Relaxed structures: P-4m2 AlInAs2(100) [zincblende (110)] on Pmc21 ScAlN2(010) [wurtzite (10-10)]

2 cells of AlInAs2(100) on 3 of ScAlN2(010), with [001] along [10-1]; the film is strained by +2.7% and −2.0% in the plane and −0.2% along its normal. The learned potential PET-MAD placed the film on the substrate, for up to three pairs of terminations. DFT then relaxed up to 6 Å on each side of the interface, with the rest of the substrate held and the rest of the film rigid, and the same atoms of each slab alone.

The interface (36 Al, 24 As, 12 In, 48 N and 24 Sc atoms), relaxed in r2SCAN+rVV10:
144
Lattice="3.3217 4.9339 0 -6.6435 4.9339 0 0 0 60.48" pbc="T T F"
N -3.328 2.862 7.091
N -0.006 2.862 7.091
Sc -3.328 4.903 7.066
Sc -0.006 4.903 7.066
N -3.328 7.796 7.091
Sc -3.328 9.837 7.066
Al -1.668 2.433 7.928
Al -4.989 7.366 7.928
Al -1.668 7.366 7.928
N -4.989 5.445 8.073
N -1.667 5.445 8.073
N 1.654 5.445 8.073
N -1.666 2.97 9.742
N 1.655 2.97 9.742
N -1.666 7.904 9.742
Al -4.988 4.844 9.862
Al -1.666 4.844 9.862
Al 1.656 4.844 9.862
N -0.005 0.309 10.768
Sc -3.325 2.473 10.815
Sc -0.004 2.473 10.815
N -3.326 5.243 10.768
N -0.005 5.243 10.768
Sc -3.325 7.407 10.815
Sc 0 0.003 12.884
N -3.322 2.775 12.932
N 0 2.775 12.932
Sc -3.322 4.937 12.884
Sc 0 4.937 12.884
N -3.322 7.709 12.932
Al -1.661 2.375 13.859
Al -4.983 7.309 13.859
Al -1.661 7.309 13.859
N -4.983 5.431 13.978
N -1.661 5.431 13.978
N 1.661 5.431 13.978
N -1.661 2.964 15.63
N 1.661 2.964 15.63
N -1.661 7.897 15.63
Al -4.983 4.842 15.749
Al -1.661 4.842 15.749
Al 1.661 4.842 15.749
N 0 0.308 16.676
Sc -3.322 2.47 16.724
Sc 0 2.47 16.724
N -3.322 5.242 16.676
N 0 5.242 16.676
Sc -3.322 7.404 16.724
Sc 0 0.003 18.8
N -3.322 2.775 18.847
N 0 2.775 18.847
Sc -3.322 4.937 18.8
Sc 0 4.937 18.8
N -3.322 7.709 18.847
Al -1.661 2.375 19.774
Al -4.983 7.309 19.774
Al -1.661 7.309 19.774
N -4.983 5.431 19.893
N -1.661 5.431 19.893
N 1.661 5.431 19.893
N -1.661 2.964 21.546
N 1.661 2.964 21.546
N -1.661 7.897 21.546
Al -4.983 4.842 21.665
Al -1.661 4.842 21.665
Al 1.661 4.842 21.665
N 0 0.308 22.592
Sc -3.322 2.47 22.64
Sc 0 2.47 22.64
N -3.322 5.242 22.592
N 0 5.242 22.592
Sc -3.322 7.404 22.64
Sc -3.339 4.933 24.707
Sc 0.03 4.948 24.709
Sc 3.301 4.93 24.699
N -3.342 7.704 24.742
N -3.315 2.778 24.772
N -0.003 2.797 24.754
Al -1.643 2.388 25.716
N -1.65 5.421 25.737
Al -4.997 7.317 25.683
Al -1.68 7.296 25.65
N -5.028 5.436 25.779
N 1.689 5.438 25.85
N -1.779 7.859 27.421
N -1.591 2.99 27.497
N 1.66 2.963 27.466
Al -5.063 4.812 27.527
Al -1.622 4.884 27.517
Al 1.68 4.864 27.631
N -3.359 5.074 28.315
N 0.012 5.424 28.416
Sc -3.405 2.837 28.523
Sc 0.06 2.519 28.592
Sc -3.349 7.115 28.569
N 0.059 0.351 28.659
Al -0.109 5.446 30.242
Al -3.159 9.564 30.439
As 1.332 3.579 30.79
As -1.755 7.204 30.848
As -2.103 2.697 32.34
In -2.807 5.295 32.478
As -5.435 5.275 32.591
In 0.387 2.771 33.055
As -1.992 6.65 34.611
Al 0.468 6.699 34.559
Al -2.816 8.992 34.64
As 1.406 4.381 34.766
As -2.09 2.802 36.71
In 0.511 2.879 36.71
As -5.411 5.269 36.71
In -2.811 5.346 36.71
As 1.366 4.252 38.776
Al 0.492 6.595 38.776
As -1.956 6.719 38.776
Al -2.83 9.062 38.776
As -2.09 2.802 40.841
In 0.511 2.879 40.842
As -5.411 5.269 40.841
In -2.811 5.346 40.842
As 1.366 4.252 42.907
Al 0.492 6.595 42.907
As -1.956 6.719 42.907
Al -2.83 9.062 42.907
As -2.09 2.802 44.973
In 0.511 2.879 44.973
As -5.411 5.269 44.973
In -2.811 5.346 44.973
As 1.366 4.252 47.039
Al 0.492 6.595 47.039
As -1.956 6.719 47.039
Al -2.83 9.062 47.039
As -2.095 2.77 49.117
In 0.517 2.859 49.079
As -5.417 5.237 49.117
In -2.805 5.326 49.079
As 1.359 4.252 51.172
Al 0.484 6.596 51.233
As -1.963 6.719 51.172
Al -2.838 9.063 51.233
In 0.269 2.508 52.749
In -3.053 4.975 52.749
As -2.212 2.626 53.405
As -5.533 5.093 53.405

The strained slab of P-4m2 AlInAs2(100) [zincblende (110)] alone (12 Al, 24 As and 12 In atoms), relaxed in r2SCAN+rVV10:
48
Lattice="3.3217 4.9339 0 -6.6435 4.9339 0 0 0 38.4" pbc="T T F"
As 1.248 4.177 7.594
As -2.074 6.644 7.594
Al 0.222 6.289 8.359
Al -3.1 8.756 8.359
In 0.499 2.935 9.822
In -2.823 5.402 9.822
As -2.104 2.854 10.001
As -5.426 5.321 10.001
As 1.318 4.256 11.983
Al 0.458 6.611 12.048
As -2.003 6.723 11.983
Al -2.864 9.078 12.048
As -2.116 2.831 14.086
In 0.485 2.908 14.086
As -5.438 5.298 14.086
In -2.837 5.375 14.086
As 1.34 4.28 16.152
Al 0.465 6.623 16.152
As -1.982 6.747 16.152
Al -2.857 9.09 16.152
As -2.116 2.831 18.218
In 0.485 2.908 18.218
As -5.438 5.298 18.218
In -2.837 5.375 18.218
As 1.34 4.28 20.284
Al 0.465 6.623 20.284
As -1.982 6.747 20.284
Al -2.857 9.09 20.284
As -2.116 2.831 22.349
In 0.485 2.908 22.35
As -5.438 5.298 22.349
In -2.837 5.375 22.35
As 1.34 4.28 24.416
Al 0.465 6.623 24.415
As -1.982 6.747 24.416
Al -2.857 9.09 24.415
As -2.122 2.799 26.493
In 0.49 2.888 26.455
As -5.443 5.266 26.493
In -2.832 5.355 26.455
As 1.332 4.28 28.548
As -1.99 6.747 28.548
Al 0.457 6.625 28.61
Al -2.865 9.092 28.61
In 0.242 2.537 30.125
In -3.08 5.004 30.125
As -2.238 2.654 30.782
As -5.56 5.121 30.782

The interface (36 Al, 24 As, 12 In, 48 N and 24 Sc atoms), relaxed in r2SCAN+rVV10:
144
Lattice="3.3217 4.9339 0 -6.6435 4.9339 0 0 0 60.48" pbc="T T F"
Sc -3.328 4.903 6.946
Sc -0.006 4.903 6.946
Sc -3.328 9.837 6.946
N -3.328 2.862 6.971
N -0.006 2.862 6.971
N -3.328 7.796 6.971
Al -1.668 2.433 7.808
Al -4.989 7.366 7.808
Al -1.668 7.366 7.808
N -4.989 5.445 7.953
N -1.667 5.445 7.953
N 1.654 5.445 7.953
N -1.666 2.97 9.622
N 1.655 2.97 9.622
N -1.666 7.904 9.622
Al -4.988 4.844 9.742
Al -1.666 4.844 9.742
Al 1.656 4.844 9.742
N -0.005 0.309 10.647
N -3.326 5.243 10.647
N -0.005 5.243 10.647
Sc -3.325 2.473 10.694
Sc -0.004 2.473 10.694
Sc -3.325 7.407 10.694
Sc 0 0.003 12.764
N -3.322 2.775 12.812
N 0 2.775 12.812
Sc -3.322 4.937 12.764
Sc 0 4.937 12.764
N -3.322 7.709 12.812
Al -1.661 2.375 13.739
Al -4.983 7.309 13.739
Al -1.661 7.309 13.739
N -4.983 5.431 13.858
N -1.661 5.431 13.858
N 1.661 5.431 13.858
N -1.661 2.964 15.51
N 1.661 2.964 15.51
N -1.661 7.897 15.51
Al -4.983 4.842 15.629
Al -1.661 4.842 15.629
Al 1.661 4.842 15.629
N 0 0.308 16.556
Sc -3.322 2.47 16.604
Sc 0 2.47 16.604
N -3.322 5.242 16.556
N 0 5.242 16.556
Sc -3.322 7.404 16.604
Sc 0 0.003 18.679
N -3.322 2.775 18.727
N 0 2.775 18.727
Sc -3.322 4.937 18.679
Sc 0 4.937 18.679
N -3.322 7.709 18.727
Al -1.661 2.375 19.654
Al -4.983 7.309 19.654
Al -1.661 7.309 19.654
N -4.983 5.431 19.773
N -1.661 5.431 19.773
N 1.661 5.431 19.773
N -1.661 2.964 21.425
N 1.661 2.964 21.425
N -1.661 7.897 21.425
Al -4.983 4.842 21.544
Al -1.661 4.842 21.544
Al 1.661 4.842 21.544
N 0 0.308 22.472
Sc -3.322 2.47 22.519
Sc 0 2.47 22.519
N -3.322 5.242 22.472
N 0 5.242 22.472
Sc -3.322 7.404 22.519
N -3.323 2.796 24.634
N -0.021 2.769 24.628
Sc -3.299 4.947 24.587
Sc -0.02 4.929 24.575
Sc 3.305 4.934 24.588
N -3.324 7.713 24.654
Al -5.007 7.291 25.54
Al -1.676 2.383 25.57
N -4.974 5.419 25.626
Al -1.645 7.324 25.582
N -1.639 5.443 25.707
N 1.618 5.432 25.654
N 1.536 2.899 27.33
N -1.658 2.98 27.355
Al 1.576 4.793 27.397
Al -4.942 4.887 27.414
N -1.601 7.926 27.362
Al -1.643 4.89 27.496
N -0.049 0.118 28.191
N -3.299 5.444 28.289
N 0.043 5.35 28.431
Sc -3.381 7.7 28.382
Sc -0.051 2.148 28.453
Sc -3.268 2.552 28.462
In 0.314 4.708 30.512
In -3.371 5.49 30.483
As -1.944 3.382 30.783
As 1.198 2.041 30.884
As -2.035 7.827 32.235
Al -6.208 5.324 32.552
As 1.292 5.44 32.775
Al -2.963 2.78 32.882
In -2.881 6.644 34.504
In 0.389 3.892 34.689
As -5.472 6.331 34.682
As -2.199 4.071 34.777
Al -2.945 2.781 36.724
Al -6.267 5.248 36.724
As 1.251 5.373 36.724
As -2.07 7.84 36.724
As -2.204 3.923 38.79
In 0.396 4 38.79
As -5.526 6.39 38.79
In -2.925 6.467 38.79
Al -2.945 2.781 40.856
Al -6.267 5.248 40.856
As 1.251 5.373 40.856
As -2.07 7.84 40.856
As -2.204 3.923 42.921
In 0.396 4 42.922
As -5.526 6.39 42.921
In -2.925 6.467 42.922
Al -2.945 2.781 44.987
Al -6.267 5.248 44.987
As 1.251 5.373 44.987
As -2.07 7.84 44.987
As -2.204 3.923 47.053
In 0.396 4 47.053
As -5.526 6.39 47.053
In -2.925 6.467 47.053
Al -2.956 2.768 49.092
Al -6.278 5.234 49.092
As 1.234 5.353 49.145
As -2.088 7.82 49.145
As -2.193 3.942 51.13
As -5.514 6.409 51.13
In 0.412 4.026 51.303
In -2.91 6.493 51.303
Al -3.184 2.462 52.784
Al -6.505 4.929 52.784
As 1.163 5.28 53.523
As -2.159 7.747 53.523

The strained slab of P-4m2 AlInAs2(100) [zincblende (110)] alone (12 Al, 24 As and 12 In atoms), relaxed in r2SCAN+rVV10:
48
Lattice="3.3217 4.9339 0 -6.6435 4.9339 0 0 0 38.4" pbc="T T F"
As -2.342 3.786 7.609
As -5.663 6.253 7.609
In 0.139 3.669 8.26
In -3.183 6.136 8.26
Al -2.967 2.827 9.787
Al -6.289 5.295 9.787
As 1.22 5.408 9.844
As -2.102 7.875 9.844
As -2.233 3.932 11.909
In 0.377 4.018 11.936
As -5.555 6.399 11.909
In -2.945 6.484 11.936
Al -2.968 2.813 13.984
Al -6.29 5.28 13.984
As 1.228 5.404 13.985
As -2.093 7.871 13.985
As -2.227 3.954 16.05
As -5.549 6.421 16.05
In 0.373 4.031 16.05
In -2.948 6.498 16.05
Al -2.968 2.813 18.116
Al -6.29 5.28 18.116
As 1.228 5.404 18.116
As -2.093 7.871 18.116
As -2.227 3.954 20.182
In 0.373 4.031 20.182
As -5.549 6.421 20.182
In -2.948 6.498 20.182
Al -2.968 2.813 22.248
Al -6.29 5.28 22.248
As 1.228 5.404 22.248
As -2.093 7.871 22.248
As -2.227 3.954 24.313
In 0.373 4.031 24.314
As -5.549 6.421 24.313
In -2.948 6.498 24.314
Al -2.979 2.799 26.352
Al -6.301 5.266 26.352
As 1.211 5.385 26.406
As -2.111 7.852 26.406
As -2.216 3.973 28.39
As -5.537 6.44 28.39
In 0.389 4.058 28.563
In -2.933 6.525 28.563
Al -3.207 2.493 30.044
Al -6.528 4.96 30.044
As 1.14 5.311 30.783
As -2.182 7.778 30.783
